Relaxed structures from a DFT study of gaseous GaBr2I; name: dibromoiodogallium

They can include metastable forms and fragments. An ion may have rearranged or come apart. Learned potentials proposed many of the starting structures.

The neutral form of GaBr2I (2 Br, 1 Ga and 1 I atoms, singlet), relaxed in ωB97X-D3(BJ):
4
pbc="F F F"
Ga 0.006 0.009 -0.031
Br 0.614 -1.345 -1.728
Br -0.013 2.235 -0.381
I -0.607 -0.898 2.14

The cation of GaBr2I (2 Br, 1 Ga and 1 I atoms, charge +1, doublet), relaxed in ωB97X-D3(BJ):
4
pbc="F F F"
Ga 0.098 -0.149 -0.309
Br 0.641 -1.553 -1.894
Br -0.143 2.067 0.104
I -0.596 -0.365 2.099

The anion of GaBr2I (2 Br, 1 Ga and 1 I atoms, charge -1, doublet), relaxed in ωB97X-D3(BJ):
4
pbc="F F F"
Ga -0.62 -0.015 -0.238
Br 0.806 -1.316 -1.665
Br 0.192 2.244 -0.286
I -0.378 -0.913 2.189
